Relaxed structures: Pnma ZrGe(110) on Im-3m W(110)

1 cell of ZrGe(110) on 6 of W(110), with [001] along [1-1-1]; the film is strained by +1.3% and −4.3% in the plane and +1.0% along its normal. The learned potential PET-MAD placed the film on the substrate, for up to three pairs of terminations. DFT then relaxed up to 6 Å on each side of the interface, with the rest of the substrate held and the rest of the film rigid, and the same atoms of each slab alone.

The interface (14 Ge, 36 W and 14 Zr atoms), relaxed in r2SCAN+rVV10:
64
Lattice="-5.4713 0 0 0 -7.7376 0 0 0 38.4" pbc="T T F"
W -4.559 -6.445 6.97
W -1.823 -6.445 6.97
W -5.47 -3.866 6.97
W -2.735 -3.866 6.97
W -3.647 -1.287 6.97
W -0.911 -1.287 6.97
W -5.47 -7.736 9.121
W -2.734 -7.736 9.121
W -3.646 -5.157 9.121
W -0.911 -5.157 9.121
W -4.558 -2.578 9.121
W -1.823 -2.578 9.121
W -4.559 -6.448 11.349
W -1.824 -6.448 11.349
W -2.736 -3.869 11.349
W 0 -3.869 11.349
W -3.647 -1.29 11.349
W -0.912 -1.29 11.349
W -2.74 -7.733 13.587
W -0.004 -7.735 13.582
W -3.65 -5.155 13.585
W -0.914 -5.154 13.591
W -4.561 -2.578 13.588
W -1.826 -2.577 13.585
W -4.557 -6.433 15.808
W -1.825 -6.437 15.835
W -2.747 -3.871 15.831
W -0.008 -3.87 15.829
W -3.649 -1.285 15.813
W -0.913 -1.287 15.805
W -5.425 -7.71 17.959
W -3.692 -5.175 18.025
W -1.829 -2.565 17.998
W -2.691 -7.695 18.069
W -0.973 -5.174 18.125
W -4.574 -2.578 18.064
Ge -0.992 -1.055 20.015
Ge -2.846 -3.808 20.061
Ge -4.915 -6.393 20.203
Zr -3.691 -1.215 20.431
Zr -0.097 -3.77 20.589
Zr -2.285 -6.095 21.357
Zr -0.963 -1.106 22.68
Ge -3.654 -0.322 22.902
Ge -0.952 -3.759 23.123
Zr -3.72 -3.008 23.552
Zr -5.168 -6.007 24.042
Ge -2.519 -5.313 24.356
Ge -5.133 -0.819 24.988
Zr -2.334 -0.102 25.319
Zr -0.908 -3.078 25.837
Ge -3.528 -2.325 26.275
Ge -0.775 -5.648 26.579
Zr -3.638 -4.893 27.055
Zr -5.043 -0.127 27.578
Ge -2.354 -7.127 27.971
Ge -5.15 -2.708 28.296
Zr -2.282 -1.949 28.739
Zr -0.94 -4.905 29.2
Ge -3.607 -4.14 29.884
Zr -3.641 -6.782 30.304
Ge -0.847 -7.294 30.465
Zr -5.006 -1.889 30.859
Ge -2.257 -1.342 31.495

The strained slab of Pnma ZrGe(110) alone (14 Ge and 14 Zr atoms), relaxed in r2SCAN+rVV10:
28
Lattice="-5.4713 0 0 0 -7.7376 0 0 0 25.6" pbc="T T F"
Ge -1.062 -1.589 6.902
Zr -3.8 -1.018 7.525
Ge -2.499 -3.344 7.967
Zr -5.164 -3.867 8.056
Ge -5.198 -6.489 8.509
Zr -2.401 -5.75 9.164
Zr -1.041 -0.968 9.628
Ge -3.653 -0.22 10.079
Ge -0.968 -3.53 10.4
Zr -3.76 -2.805 10.804
Zr -5.16 -5.765 11.31
Ge -2.534 -5.02 11.794
Ge -5.258 -0.594 12.113
Zr -2.418 -7.602 12.543
Zr -0.993 -2.84 13.061
Ge -3.612 -2.088 13.499
Ge -0.859 -5.411 13.803
Zr -3.723 -4.656 14.279
Zr -5.127 -7.627 14.802
Ge -2.438 -6.89 15.195
Ge -5.234 -2.47 15.52
Zr -2.366 -1.711 15.963
Zr -1.024 -4.667 16.424
Ge -3.691 -3.903 17.108
Zr -3.725 -6.545 17.528
Ge -0.931 -7.057 17.689
Zr -5.09 -1.651 18.083
Ge -2.341 -1.105 18.719

The interface (14 Ge, 36 W and 14 Zr atoms), relaxed in r2SCAN+rVV10:
64
Lattice="-5.4713 0 0 0 -7.7376 0 0 0 38.4" pbc="T T F"
W -4.559 -6.445 7.222
W -1.823 -6.445 7.222
W -5.47 -3.866 7.222
W -2.735 -3.866 7.222
W -3.647 -1.287 7.222
W -0.911 -1.287 7.222
W -5.47 -7.736 9.373
W -2.734 -7.736 9.373
W -3.646 -5.157 9.373
W -0.911 -5.157 9.373
W -4.558 -2.578 9.373
W -1.823 -2.578 9.373
W -4.559 -6.448 11.601
W -1.824 -6.448 11.601
W -2.736 -3.869 11.601
W 0 -3.869 11.601
W -3.647 -1.29 11.601
W -0.912 -1.29 11.601
W -3.648 -5.16 13.834
W -0.909 -5.159 13.835
W -4.556 -2.577 13.837
W -1.822 -2.577 13.833
W -5.467 -0.001 13.838
W -2.731 -0.003 13.833
W -2.729 -3.862 16.041
W -4.54 -6.458 16.057
W -1.805 -6.453 16.07
W -5.463 -3.864 16.078
W -3.66 -1.299 16.09
W -0.922 -1.298 16.078
W -3.552 -5.1 18.223
W -0.831 -5.123 18.253
W -1.885 -2.619 18.268
W -2.775 -0.027 18.309
W -0.008 -0.042 18.299
W -4.61 -2.587 18.382
Ge -4.506 -6.026 20.299
Ge -1.225 -1.494 20.422
Zr -1.632 -6.58 20.46
Zr -4.001 -0.93 21.068
Zr -2.712 -3.811 21.196
Ge -5.359 -3.202 21.932
Ge -2.789 -6.277 22.7
Zr -0.049 -5.677 22.964
Zr -1.452 -0.94 23.312
Ge -4.299 -0.234 23.809
Ge -1.539 -3.5 24.106
Zr -4.187 -2.766 24.588
Zr -2.767 -5.715 25.245
Ge -5.37 -4.994 25.591
Ge -2.629 -0.565 25.929
Zr -0.012 -7.573 26.327
Zr -1.421 -2.785 26.893
Ge -4.221 -2.048 27.312
Ge -1.548 -5.343 27.604
Zr -4.143 -4.596 28.082
Zr -2.751 -7.586 28.576
Ge -5.41 -6.834 28.96
Ge -2.672 -2.307 29.706
Zr -0.001 -1.673 29.737
Zr -1.392 -4.631 30.216
Ge -4.231 -3.89 30.925
Ge -1.256 -7.242 31.177
Zr -3.99 -6.519 31.211

The strained slab of Pnma ZrGe(110) alone (14 Ge and 14 Zr atoms), relaxed in r2SCAN+rVV10:
28
Lattice="-5.4713 0 0 0 -7.7376 0 0 0 24" pbc="T T F"
Zr -1.262 -6.718 6.525
Ge -3.987 -5.968 6.548
Ge -1.5 -1.596 6.845
Zr -4.094 -0.843 7.506
Zr -2.713 -3.834 8.01
Ge -5.388 -3.176 8.063
Ge -2.671 -6.399 8.779
Zr -0.003 -5.657 9.157
Zr -1.393 -0.906 9.662
Ge -4.242 -0.174 10.12
Ge -1.472 -3.454 10.45
Zr -4.153 -2.741 10.854
Zr -2.715 -5.698 11.408
Ge -5.345 -4.973 11.839
Ge -2.604 -0.544 12.177
Zr -5.459 -7.552 12.575
Zr -1.396 -2.763 13.141
Ge -4.196 -2.027 13.56
Ge -1.524 -5.321 13.851
Zr -4.118 -4.575 14.329
Zr -2.726 -7.564 14.824
Ge -5.385 -6.813 15.208
Ge -2.647 -2.286 15.954
Zr -5.448 -1.652 15.984
Zr -1.368 -4.609 16.464
Ge -4.207 -3.868 17.173
Ge -1.231 -7.22 17.425
Zr -3.966 -6.498 17.459
